Relaxed structures from a DFT study of cyclo[C(CHCH)CHCHCHCHCH] adsorbed on Mo(321)

They can include metastable forms and reference structures, such as a clean host or a free molecule. Learned potentials proposed many of the starting structures, and made any amorphous part.

A slab (C8H7Mo66), relaxed in rev-vdW-DF2 with the first 30 atoms held:
81
Lattice="9.9571 0 0 -1.9914 11.1768 0 0 0 25" pbc="T T F"
Mo 0 0 6
Mo 7.966 1.863 6
Mo 5.974 3.726 6
Mo 3.983 5.588 6
Mo 1.991 7.451 6
Mo 0 9.314 6
Mo 2.987 0.532 6.841
Mo 0.996 2.395 6.841
Mo 8.961 4.258 6.841
Mo 6.97 6.121 6.841
Mo 4.978 7.983 6.841
Mo 2.987 9.846 6.841
Mo 5.974 1.065 7.683
Mo 3.983 2.927 7.683
Mo 1.991 4.79 7.683
Mo 0 6.653 7.683
Mo 7.966 8.516 7.683
Mo 5.974 10.379 7.683
Mo 8.961 1.597 8.525
Mo 6.97 3.46 8.525
Mo 4.978 5.322 8.525
Mo 2.987 7.185 8.525
Mo 0.996 9.048 8.525
Mo -0.996 10.911 8.525
Mo 3.983 0.266 9.366
Mo 1.991 2.129 9.366
Mo 0 3.992 9.366
Mo 7.966 5.854 9.366
Mo 5.974 7.717 9.366
Mo 3.983 9.58 9.366
Mo 6.993 0.796 10.204
Mo 5.001 2.656 10.218
Mo 3.009 4.527 10.216
Mo 1.015 6.388 10.228
Mo -0.98 8.245 10.224
Mo 6.989 10.104 10.21
Mo 2.015 8.766 11.048
Mo 0.038 10.606 11.048
Mo 0.049 1.301 11.067
Mo 8.002 3.175 11.059
Mo 5.995 5.054 11.088
Mo 4.012 6.914 11.054
Mo 3.016 1.836 11.901
Mo 1.033 3.7 11.893
Mo -0.964 5.556 11.899
Mo 7.005 7.448 11.93
Mo 5.006 9.296 11.869
Mo 3.008 11.166 11.89
Mo 8.025 0.511 12.757
Mo 5.994 2.353 12.772
Mo 4.003 4.258 12.767
Mo 1.999 6.101 12.752
Mo 0.032 7.948 12.762
Mo 8.04 9.842 12.776
Mo 0.991 1.084 13.484
Mo 8.927 2.935 13.483
Mo 6.949 4.772 13.475
Mo 3.027 8.522 13.544
Mo 1.054 10.388 13.556
Mo 4.941 6.644 13.652
Mo 1.968 3.435 14.22
Mo -0.039 5.263 14.219
Mo 7.974 7.105 14.228
Mo 3.93 1.626 14.264
Mo 6.026 9.121 14.272
Mo 4.047 10.947 14.258
C 2.127 10.972 15.474
C 2.104 9.497 15.611
C 3.432 7.341 15.657
H 2.496 6.788 15.775
C 3.376 8.787 15.815
C 4.668 6.607 15.864
H 1.216 8.997 16.034
C 5.878 7.376 16.103
H 4.622 5.569 16.199
C 4.604 9.515 16.166
H 3.619 0.357 16.3
H 6.763 6.813 16.447
C 5.813 8.767 16.44
H 4.487 10.469 16.703
H 6.627 9.234 16.998

A slab (C8H7Mo66), relaxed in rev-vdW-DF2 with the first 30 atoms held:
81
Lattice="9.9571 0 0 -1.9914 11.1768 0 0 0 25" pbc="T T F"
Mo 0 0 6
Mo 7.966 1.863 6
Mo 5.974 3.726 6
Mo 3.983 5.588 6
Mo 1.991 7.451 6
Mo 0 9.314 6
Mo 2.987 0.532 6.841
Mo 0.996 2.395 6.841
Mo 8.961 4.258 6.841
Mo 6.97 6.121 6.841
Mo 4.978 7.983 6.841
Mo 2.987 9.846 6.841
Mo 5.974 1.065 7.683
Mo 3.983 2.927 7.683
Mo 1.991 4.79 7.683
Mo 0 6.653 7.683
Mo 7.966 8.516 7.683
Mo 5.974 10.379 7.683
Mo 8.961 1.597 8.525
Mo 6.97 3.46 8.525
Mo 4.978 5.322 8.525
Mo 2.987 7.185 8.525
Mo 0.996 9.048 8.525
Mo -0.996 10.911 8.525
Mo 3.983 0.266 9.366
Mo 1.991 2.129 9.366
Mo 0 3.992 9.366
Mo 7.966 5.854 9.366
Mo 5.974 7.717 9.366
Mo 3.983 9.58 9.366
Mo 6.985 0.8 10.234
Mo 5.006 2.647 10.211
Mo 3.014 4.52 10.218
Mo 1.022 6.377 10.209
Mo -0.971 8.249 10.209
Mo 6.995 10.109 10.207
Mo 7.995 3.16 11.031
Mo 0.045 1.318 11.067
Mo 6.019 5.017 11.079
Mo 4.019 6.892 11.062
Mo 2.034 8.755 11.064
Mo 0.039 10.643 11.09
Mo 3.042 1.877 11.9
Mo 1.034 3.704 11.882
Mo -0.968 5.557 11.901
Mo 7.01 7.425 11.883
Mo 5.004 9.266 11.902
Mo 3.023 11.164 11.923
Mo 8.026 0.45 12.705
Mo 6.007 2.393 12.837
Mo 4.015 4.251 12.769
Mo 2.007 6.096 12.779
Mo 0.041 7.965 12.752
Mo 8.003 9.803 12.762
Mo 8.955 2.913 13.518
Mo 6.965 4.853 13.507
Mo 4.939 6.674 13.491
Mo 2.956 8.484 13.496
Mo 1.028 10.381 13.481
Mo 0.986 1.009 13.644
Mo -0.085 5.406 14.242
Mo 7.954 7.16 14.227
Mo 5.911 8.967 14.229
Mo 4.036 10.91 14.241
Mo 3.862 1.625 14.287
Mo 1.947 3.423 14.264
C 6.035 1.785 15.008
C 7.113 2.804 15.15
H 8.309 0.351 15.383
C 9.032 1.177 15.439
C 8.487 2.496 15.596
H 6.757 3.783 15.572
H 5.194 2.174 15.697
C 0.426 0.832 15.806
C -0.499 3.561 15.825
H -1.358 10.991 16.142
C 1.337 1.899 16.169
H 9.026 4.519 16.198
C 0.865 3.253 16.266
H 2.233 1.618 16.732
H 1.357 3.932 16.968

A slab (C8H7Mo66), relaxed in rev-vdW-DF2 with the first 30 atoms held:
81
Lattice="9.9571 0 0 -1.9914 11.1768 0 0 0 25" pbc="T T F"
Mo 0 0 6
Mo 7.966 1.863 6
Mo 5.974 3.726 6
Mo 3.983 5.588 6
Mo 1.991 7.451 6
Mo 0 9.314 6
Mo 2.987 0.532 6.841
Mo 0.996 2.395 6.841
Mo 8.961 4.258 6.841
Mo 6.97 6.121 6.841
Mo 4.978 7.983 6.841
Mo 2.987 9.846 6.841
Mo 5.974 1.065 7.683
Mo 3.983 2.927 7.683
Mo 1.991 4.79 7.683
Mo 0 6.653 7.683
Mo 7.966 8.516 7.683
Mo 5.974 10.379 7.683
Mo 8.961 1.597 8.525
Mo 6.97 3.46 8.525
Mo 4.978 5.322 8.525
Mo 2.987 7.185 8.525
Mo 0.996 9.048 8.525
Mo -0.996 10.911 8.525
Mo 3.983 0.266 9.366
Mo 1.991 2.129 9.366
Mo 0 3.992 9.366
Mo 7.966 5.854 9.366
Mo 5.974 7.717 9.366
Mo 3.983 9.58 9.366
Mo 6.978 0.805 10.215
Mo 4.998 2.656 10.216
Mo 3.009 4.524 10.231
Mo 1.018 6.383 10.221
Mo -0.974 8.251 10.215
Mo 6.989 10.105 10.204
Mo 6.005 5.035 11.039
Mo 4.013 6.894 11.039
Mo 0.042 1.299 11.053
Mo 8.001 3.18 11.066
Mo 2.042 8.752 11.084
Mo 0.044 10.621 11.077
Mo 3.012 1.848 11.879
Mo 1.018 3.703 11.908
Mo -0.951 5.597 11.909
Mo 6.987 7.434 11.865
Mo 4.997 9.289 11.903
Mo 3.021 11.174 11.92
Mo 8.025 0.468 12.735
Mo 3.987 4.235 12.735
Mo 6.015 2.381 12.813
Mo 2.011 6.115 12.777
Mo 0.028 7.972 12.793
Mo 7.985 9.787 12.772
Mo 0.95 1.053 13.494
Mo 8.963 2.881 13.461
Mo 6.977 4.786 13.536
Mo 4.989 6.661 13.51
Mo 2.995 8.534 13.488
Mo 0.991 10.412 13.496
Mo 1.945 3.408 14.234
Mo 0.002 5.286 14.224
Mo 4.034 10.925 14.232
Mo 3.828 1.63 14.296
Mo 7.944 7.167 14.29
Mo 5.973 9.077 14.276
C 5.812 1.937 15.043
C 6.767 3.057 15.204
H 7.778 2.712 15.541
H 4.356 4.466 15.536
C 5.241 5.112 15.517
C 6.525 4.443 15.63
H 6.281 1.083 15.68
C 5.072 6.501 15.825
C 7.677 5.282 15.972
C 6.258 7.316 16.135
H 4.104 6.822 16.216
H 8.582 4.748 16.316
C 7.51 6.642 16.402
H 6.076 8.239 16.707
H 8.268 7.105 17.039

A slab (C8H7Mo66), relaxed in rev-vdW-DF2 with the first 30 atoms held:
81
Lattice="9.9571 0 0 -1.9914 11.1768 0 0 0 25" pbc="T T F"
Mo 0 0 6
Mo 7.966 1.863 6
Mo 5.974 3.726 6
Mo 3.983 5.588 6
Mo 1.991 7.451 6
Mo 0 9.314 6
Mo 2.987 0.532 6.841
Mo 0.996 2.395 6.841
Mo 8.961 4.258 6.841
Mo 6.97 6.121 6.841
Mo 4.978 7.983 6.841
Mo 2.987 9.846 6.841
Mo 5.974 1.065 7.683
Mo 3.983 2.927 7.683
Mo 1.991 4.79 7.683
Mo 0 6.653 7.683
Mo 7.966 8.516 7.683
Mo 5.974 10.379 7.683
Mo 8.961 1.597 8.525
Mo 6.97 3.46 8.525
Mo 4.978 5.322 8.525
Mo 2.987 7.185 8.525
Mo 0.996 9.048 8.525
Mo -0.996 10.911 8.525
Mo 3.983 0.266 9.366
Mo 1.991 2.129 9.366
Mo 0 3.992 9.366
Mo 7.966 5.854 9.366
Mo 5.974 7.717 9.366
Mo 3.983 9.58 9.366
Mo 6.985 0.795 10.224
Mo 4.997 2.651 10.206
Mo 3.009 4.52 10.223
Mo 1.015 6.38 10.219
Mo -0.974 8.25 10.212
Mo 6.993 10.112 10.206
Mo 7.987 3.173 11.032
Mo 0.043 1.327 11.072
Mo 6.003 5.028 11.076
Mo 4.02 6.894 11.068
Mo 2.029 8.755 11.072
Mo 0.047 10.621 11.069
Mo 3.011 1.874 11.912
Mo 1.016 3.732 11.889
Mo -0.983 5.562 11.866
Mo 7.011 7.439 11.89
Mo 5.01 9.275 11.901
Mo 3.004 11.165 11.911
Mo 7.99 0.505 12.703
Mo 5.979 2.419 12.813
Mo 3.986 4.255 12.782
Mo 2.04 6.106 12.79
Mo 0.035 7.924 12.775
Mo 7.999 9.851 12.764
Mo 0.995 1.022 13.487
Mo 8.916 2.921 13.544
Mo 6.956 4.881 13.469
Mo 4.946 6.698 13.501
Mo 2.969 8.521 13.504
Mo 1.023 10.396 13.487
Mo 7.949 7.206 14.23
Mo 5.947 8.987 14.225
Mo 3.939 1.618 14.254
Mo 1.888 3.447 14.298
Mo -0.079 5.346 14.333
Mo 4.038 10.908 14.267
C 7.447 1.564 14.959
C 6.001 1.86 15.036
H 7.761 0.433 15.133
C -0.072 1.918 15.602
C 8.494 2.378 15.607
H 0.065 0.816 15.659
C 8.271 3.783 15.828
H 5.698 2.448 15.926
H 7.23 4.123 15.937
C 0.975 2.726 16.229
C -0.648 4.65 16.347
C 0.715 4.134 16.418
H 1.722 2.223 16.848
H 1.426 4.707 17.018
H -0.93 5.488 16.991
